Relaxed structures from a DFT study of a stack of amorphous La2O3 on amorphous HfO2

They can include metastable forms and reference structures, such as a clean host or a free molecule. Learned potentials proposed many of the starting structures, and made any amorphous part.

A periodic cell (Hf40La36O134), relaxed in r2SCAN:
210
Lattice="11 0 0 0 11 0 0 0 24.8596" pbc="T T T"
La 1.979 9.161 0.095
La 1.226 4.699 0.311
O 4.431 6.159 0.294
Hf 9.675 7.114 0.349
O 8.281 2.168 0.365
O 0.595 7.353 0.868
La 7.613 10.549 0.917
O 0.717 10.822 0.877
La 4.369 1.943 1.099
O 0.322 3.025 1.5
La 7.584 4.355 1.468
O 8.872 8.518 1.451
O 5.909 8.567 1.586
O 9.505 5.626 1.724
O 2.9 8.549 2.066
O 6.011 0.599 2.261
O 3.726 3.804 2.364
La 4.041 6.009 2.845
La 0.757 0.793 2.971
O 3.249 0.837 3.126
O 6.38 5.713 3.055
La 4.562 9.789 3.235
La 0.799 7.965 3.336
O 9.488 0.147 3.404
La 7.698 7.708 3.421
O 8.158 3.468 3.544
La 10.599 4.277 3.681
O 1.582 5.869 3.769
La 7.566 1.227 4.015
O 0.969 2.583 4.542
La 3.455 2.777 4.533
O 9.737 7.84 4.469
O 6.614 9.422 4.517
O 1.106 10.024 4.485
O 4.282 4.944 5.041
O 3.877 8.2 4.995
O 5.762 2.256 5.266
La 6.604 4.506 5.292
La 9.876 10.073 5.694
O 7.326 6.66 5.819
O 10.005 4.372 5.873
O 8.486 0.917 6.202
La 2.656 10.466 6.245
La 2.609 6.4 6.321
O 0.682 7.678 6.507
La 9.61 6.566 6.626
La 5.683 8.231 6.556
O 2.824 1.928 6.745
La 0.478 2.627 6.909
O 5.073 10.462 7.13
O 0.568 10.876 7.198
La 6.565 1.23 7.42
O 1.665 4.559 7.641
O 9.106 8.832 7.659
O 6.463 3.549 7.923
O 4.334 5.853 7.883
O 3.069 8.709 7.854
La 3.908 3.509 8.253
La 0.653 8.841 8.547
O 9.607 6.026 8.949
O 5.916 8.127 9.108
O 0.468 2.405 9.328
La 4.367 9.986 9.396
O 7.406 0.237 9.537
O 4.482 1.395 9.541
La 7.686 4.829 9.551
La 8.057 8.926 9.699
La 0.575 4.959 9.91
La 3.981 6.635 9.973
O 1.702 7.1 10.013
O 2.089 10.342 10.015
La 9.701 0.986 10.182
O 2.883 4.067 10.355
O 10.241 9.611 10.411
O 9.017 3.319 10.535
La 2.131 1.47 10.685
O 5.865 4.123 11.116
La 6.151 1.802 11.293
O 3.92 8.6 11.569
O 7.855 5.934 11.746
La 1.311 8.865 11.779
O 8.366 1.165 12.148
O 0.096 1.359 12.205
O 4.412 5.91 12.346
O 7.629 9.535 12.331
O 3.856 1.652 12.357
O 0.926 4.644 12.41
O 10.799 7.095 12.35
La 3.149 3.929 12.766
Hf 6.358 5.161 12.822
La 9.598 3.246 12.864
La 8.679 7.669 13.089
O 2.037 10.72 13.231
O 7.185 3.312 13.334
Hf 4.236 7.715 13.33
O 6.026 0.773 13.601
O 2.231 7.486 13.582
Hf 8.033 10.961 13.635
O 6.234 7.198 13.672
Hf 0.739 6.164 13.814
Hf 3.869 0.38 13.993
Hf 0.409 0.589 14.122
O 9.874 9.884 14.117
O 4.424 9.451 14.424
O 5.221 4.384 14.481
O 9.587 1.532 14.55
O 1.353 2.276 14.621
O 10.591 4.558 14.718
O 7.902 5.833 14.822
O 2.389 5.028 14.876
Hf 6.287 2.462 14.954
O 10.318 7.24 15.018
O 4.195 2 15.068
O 7.654 8.969 15.432
O 4.46 7.066 15.481
O 7.494 0.779 15.671
Hf 6.566 7.121 15.745
O 2.73 10.875 15.91
Hf 1.129 3.706 15.963
O 8.067 3.337 16.06
Hf 4.124 4.893 16.12
Hf 9.383 5.424 16.147
Hf 9.724 8.923 16.056
O 10.992 0.02 16.189
Hf 3.963 9.098 16.413
O 5.131 0.025 16.496
Hf 9.291 1.44 16.667
O 5.455 3.023 16.872
O 2.91 3.43 16.871
O 0.397 5.666 16.886
O 8.686 7.186 17.04
Hf 6.841 10.257 17.043
Hf 3.774 1.528 17.17
O 10.688 2.905 17.159
O 5.939 5.576 17.196
O 2.236 8.37 17.171
O 5.769 8.447 17.226
O 8.84 10.435 17.428
Hf 1.454 10.339 17.546
O 3.344 6.04 17.634
O 10.856 8.919 17.73
Hf 7.111 3.662 17.868
O 1.858 1.368 18.044
O 8.765 4.877 18.053
O 7.904 1.816 18.201
Hf 1.427 6.61 18.29
O 3.496 10.297 18.273
O 1.427 4.509 18.999
Hf 4.841 6.256 18.961
O 6.263 10.318 18.991
O 10.126 1.04 19.111
O 4.625 1.685 19.138
Hf 0.584 2.628 19.159
Hf 8.892 6.515 19.191
O 8.48 8.5 19.221
Hf 9.862 10.001 19.325
O 6.853 6.508 19.633
O 10.861 6.95 19.65
O 0.941 10.284 19.564
O 4.467 4.556 19.826
O 7.045 3.423 19.871
Hf 4.481 10.785 19.944
O 2.721 6.642 20.086
O 4.788 7.945 20.081
Hf 6.693 8.621 20.154
Hf 8.449 1.85 20.347
O 9.95 3.29 20.308
O 1.731 2.603 20.831
Hf 5.269 2.837 20.786
Hf 2.438 4.677 20.816
O 8.494 10.745 20.785
O 10.347 9.102 21.247
O 3.169 9.648 21.171
O 9.07 5.852 21.286
O 5.755 9.951 21.411
O 0.652 5.203 21.501
Hf 1.234 9.934 21.477
O 6.718 1.671 21.633
O 4.134 1.055 21.654
Hf 3.621 7.638 21.846
O 7.576 7.937 21.805
Hf 10.825 7.016 21.939
O 3.738 3.502 22.016
Hf 10.116 4.031 22.27
O 6.128 4.231 22.304
O 9.099 2.185 22.41
O 1.546 8.11 22.433
Hf 7.364 5.936 22.502
Hf 8.579 9.561 22.538
O 2.993 5.838 22.592
O 1.089 0.438 22.677
O 5.388 6.678 22.684
Hf 2.49 2.009 22.805
Hf 5.003 10.702 23.126
O 0.658 3.125 23.355
O 8.404 4.385 23.424
O 9.719 8.081 23.38
Hf 7.265 2.557 23.489
Hf 4.518 4.765 23.612
O 10.616 5.739 23.661
O 4.122 8.81 23.654
O 6.708 9.428 23.84
O 9.083 10.735 23.969
O 3.364 0.569 24.12
O 6.062 0.979 24.198
O 3.084 3.382 24.364
O 7.431 6.618 24.451
La 10.488 1.435 24.569
Hf 5.698 7.741 24.656
O 5.861 3.624 24.767

A periodic cell (Hf40La36O134), relaxed in HSE06:
210
Lattice="11 0 0 0 11 0 0 0 24.8596" pbc="T T T"
La 1.977 9.174 0.111
La 1.194 4.682 0.295
O 4.434 6.159 0.303
O 8.289 2.18 0.367
Hf 9.672 7.125 0.352
O 0.582 7.394 0.875
La 7.59 10.537 0.901
O 0.733 10.848 0.879
La 4.398 1.936 1.1
O 0.324 3.019 1.495
La 7.605 4.357 1.47
O 8.847 8.519 1.452
O 5.909 8.588 1.571
O 9.52 5.622 1.709
O 2.894 8.567 2.063
O 6.037 0.597 2.272
O 3.804 3.765 2.388
La 4.04 5.963 2.837
La 0.794 0.784 2.978
O 3.281 0.821 3.14
O 6.391 5.717 3.051
La 4.575 9.772 3.222
La 0.815 7.953 3.332
La 7.712 7.704 3.422
O 9.535 0.194 3.451
O 8.167 3.488 3.543
La 10.645 4.261 3.677
O 1.597 5.858 3.711
La 7.598 1.256 4.003
O 1.024 2.582 4.525
La 3.504 2.747 4.541
O 9.75 7.857 4.464
O 6.593 9.37 4.506
O 1.117 10.003 4.468
O 4.286 4.948 5.024
O 3.87 8.229 5.018
La 6.598 4.536 5.242
O 5.809 2.283 5.268
La 9.895 10.073 5.677
O 7.334 6.658 5.81
O 10.091 4.375 5.853
O 8.443 0.861 6.176
La 2.668 10.44 6.222
La 2.627 6.391 6.338
O 0.694 7.615 6.531
La 5.694 8.25 6.531
La 9.618 6.555 6.617
O 2.867 1.932 6.738
La 0.552 2.635 6.896
O 5.08 10.466 7.124
O 0.596 10.851 7.159
La 6.569 1.238 7.403
O 1.709 4.533 7.648
O 9.146 8.812 7.656
O 3.053 8.722 7.839
O 4.318 5.843 7.9
O 6.463 3.518 8.003
La 3.922 3.506 8.282
La 0.65 8.851 8.531
O 9.622 5.94 8.903
O 5.917 8.162 9.09
O 0.496 2.375 9.307
La 4.351 9.98 9.364
O 7.435 0.274 9.511
O 4.452 1.368 9.579
La 7.723 4.804 9.581
La 8.055 8.997 9.664
La 0.576 4.923 9.889
La 3.964 6.653 9.967
O 1.695 7.097 10.007
O 2.093 10.328 10.018
La 9.71 1.018 10.197
O 2.883 4.055 10.362
O 10.244 9.645 10.369
O 9.126 3.368 10.561
La 2.132 1.443 10.692
O 5.886 4.093 11.133
La 6.111 1.794 11.301
O 3.919 8.593 11.556
O 7.855 5.926 11.764
La 1.317 8.851 11.755
O 8.339 1.189 12.13
O 0.081 1.362 12.203
O 4.421 5.912 12.32
O 7.647 9.537 12.317
O 3.826 1.679 12.376
O 0.914 4.67 12.397
O 10.779 7.138 12.369
La 3.136 3.955 12.743
Hf 6.356 5.149 12.825
La 9.594 3.248 12.876
La 8.66 7.673 13.103
O 2.018 10.715 13.223
Hf 4.234 7.713 13.318
O 7.189 3.316 13.355
O 2.232 7.472 13.548
O 6.009 0.775 13.586
Hf 8.024 10.976 13.614
O 6.226 7.192 13.674
Hf 0.728 6.174 13.798
Hf 3.846 0.382 13.994
Hf 0.388 0.581 14.113
O 9.847 9.888 14.119
O 4.395 9.449 14.417
O 9.565 1.519 14.536
O 5.199 4.372 14.471
O 1.325 2.268 14.613
O 10.58 4.574 14.714
O 2.375 5.021 14.865
O 7.895 5.847 14.851
Hf 6.276 2.458 14.957
O 10.31 7.249 15.03
O 4.193 1.979 15.087
O 7.648 8.953 15.448
O 4.445 7.059 15.468
O 7.476 0.756 15.659
Hf 6.54 7.119 15.746
Hf 1.114 3.701 15.949
O 2.716 10.872 15.914
O 8.044 3.291 16.061
Hf 4.107 4.89 16.112
Hf 9.406 5.483 16.149
Hf 9.718 8.949 16.064
O 10.976 0.009 16.178
Hf 3.941 9.105 16.411
O 5.116 0.009 16.504
Hf 9.267 1.446 16.654
O 5.444 3.027 16.873
O 2.895 3.426 16.857
O 0.407 5.656 16.89
Hf 6.827 10.245 17.036
O 8.717 7.214 17.069
Hf 3.767 1.525 17.173
O 10.688 2.887 17.159
O 5.922 5.575 17.194
O 2.222 8.375 17.186
O 5.746 8.444 17.211
O 8.823 10.444 17.432
O 3.344 6.036 17.636
Hf 1.443 10.347 17.556
O 10.843 8.954 17.742
Hf 7.111 3.659 17.858
O 8.748 4.895 18.028
O 1.851 1.371 18.052
O 7.911 1.821 18.208
Hf 1.434 6.591 18.306
O 3.481 10.306 18.271
O 1.425 4.509 19.012
Hf 4.836 6.248 18.967
O 6.246 10.298 18.988
O 10.12 1.044 19.146
O 4.622 1.681 19.144
Hf 0.573 2.627 19.164
Hf 8.887 6.523 19.189
O 8.477 8.504 19.247
Hf 9.854 10.007 19.336
O 6.848 6.518 19.624
O 10.857 6.949 19.65
O 0.931 10.293 19.576
O 4.455 4.556 19.839
O 7.031 3.419 19.862
Hf 4.471 10.785 19.943
O 2.718 6.636 20.089
O 4.787 7.926 20.098
Hf 6.684 8.62 20.163
O 9.941 3.298 20.312
Hf 8.444 1.853 20.353
O 1.72 2.613 20.843
Hf 5.267 2.84 20.79
Hf 2.435 4.673 20.827
O 8.484 10.748 20.799
O 3.161 9.642 21.162
O 9.069 5.861 21.293
O 10.347 9.111 21.257
O 5.738 9.954 21.408
O 0.649 5.206 21.513
Hf 1.233 9.938 21.483
O 6.714 1.684 21.642
O 4.127 1.053 21.656
O 7.568 7.941 21.814
Hf 10.821 7.017 21.941
Hf 3.614 7.641 21.853
O 3.735 3.497 22.028
Hf 10.112 4.033 22.27
O 6.121 4.236 22.313
O 9.095 2.191 22.413
O 1.543 8.116 22.434
Hf 7.361 5.941 22.511
Hf 8.581 9.561 22.544
O 3 5.836 22.589
O 1.1 0.437 22.69
O 5.385 6.68 22.701
Hf 2.489 2.01 22.817
Hf 5.002 10.71 23.126
O 0.644 3.12 23.37
O 8.401 4.39 23.419
O 9.714 8.075 23.378
Hf 7.266 2.566 23.496
Hf 4.514 4.764 23.623
O 10.615 5.741 23.667
O 4.113 8.818 23.655
O 6.698 9.435 23.837
O 9.08 10.732 23.978
O 3.38 0.584 24.129
O 6.067 0.98 24.204
O 3.078 3.39 24.379
O 7.425 6.619 24.455
La 10.482 1.429 24.577
Hf 5.69 7.742 24.653
O 5.868 3.626 24.777
